Relaxed surfaces of LaN2Li3 (P-3m1)

Miller indices refer to the conventional cell with roughly a = 3.7 Å, c = 5.8 Å. A slab's termination, or an adsorbate's site, needn't be the most stable one. Unless it was free, the lattice is the bulk crystal's, which may come from another functional.

A (0001) slab (6 La, 18 Li and 12 N atoms), relaxed in r2SCAN:
36
Lattice="3.6422 0 0 0 6.3085 0 0 0 33.3362" pbc="T T F"
La 0 0.161 8.101
Li 1.821 3.194 8.766
N 1.821 5.446 9.193
N 0 2.086 9.269
Li 0 4.186 10.035
Li 1.821 1.305 10.144
Li 0 0.136 11.225
Li 0 2.365 11.323
Li 1.821 5.161 11.377
N 1.821 1.042 12.138
N 0 4.344 12.095
La 1.821 3.169 13.463
La 0 0.028 13.88
N 0 2.176 15.268
N 1.821 5.239 15.298
Li 0 4.276 15.908
Li 1.821 0.988 15.997
Li 1.821 3.174 16.248
Li 0 6.289 17.089
Li 0 2.166 17.339
Li 1.821 5.186 17.428
N 0 4.224 18.038
N 1.821 0.978 18.068
La 1.821 3.126 19.457
La 0 6.293 19.873
N 0 2.113 21.198
N 1.821 5.119 21.241
Li 1.821 0.789 22.013
Li 0 4.302 21.959
Li 1.821 3.019 22.111
Li 0 1.849 23.192
Li 1.821 5.277 23.301
N 1.821 1.068 24.068
N 0 4.017 24.143
Li 0 6.268 24.57
La 1.821 2.994 25.236

A (0001) slab (3 La, 9 Li and 6 N atoms), relaxed in r2SCAN with the first 10 atoms held:
18
Lattice="3.6422 0 0 -1.8211 3.1542 0 0 0 32.5946" pbc="T T F"
N 0 2.103 12.351
Li 1.821 1.051 12.977
Li 0 0 13.719
Li 0 2.103 14.46
N 1.821 1.051 15.086
La 0 0 16.668
N 0 2.103 18.25
Li 1.821 1.051 18.876
Li 0 0 19.617
Li 0 2.103 20.359
Li 0 0 7.652
Li 0 2.103 8.742
N 1.821 1.051 9.159
La 0 0 10.807
N 1.821 1.051 20.867
La 0 0 22.643
N 0 2.103 23.932
Li 1.821 1.051 24.813

A (10-12) slab (5 La, 15 Li and 10 N atoms), relaxed in r2SCAN:
30
Lattice="3.6422 0 0 0 8.6367 0 0 0 26.0463" pbc="T T F"
Li 1.821 6.803 7.468
Li 1.821 1.914 7.875
Li 0 0.062 8.076
N 0 6.756 8.344
N 0 1.912 8.658
La 0 4.392 8.997
Li 1.821 6.63 9.699
Li 0 7.768 10.19
N 1.821 4.451 10.528
La 1.821 1.727 10.835
N 1.821 7.912 11.248
Li 0 4.224 11.805
Li 1.821 5.897 11.953
N 0 2.126 12.519
Li 1.821 3.739 13.023
La 0 8.058 13.023
N 0 5.352 13.528
Li 1.821 1.581 14.094
Li 0 3.255 14.241
N 1.821 8.203 14.798
La 1.821 5.751 15.211
N 1.821 3.027 15.519
Li 0 8.347 15.856
Li 1.821 0.848 16.348
La 0 3.086 17.049
N 0 5.566 17.388
N 0 0.722 17.703
Li 0 7.416 17.97
Li 1.821 5.564 18.171
Li 1.821 0.675 18.579
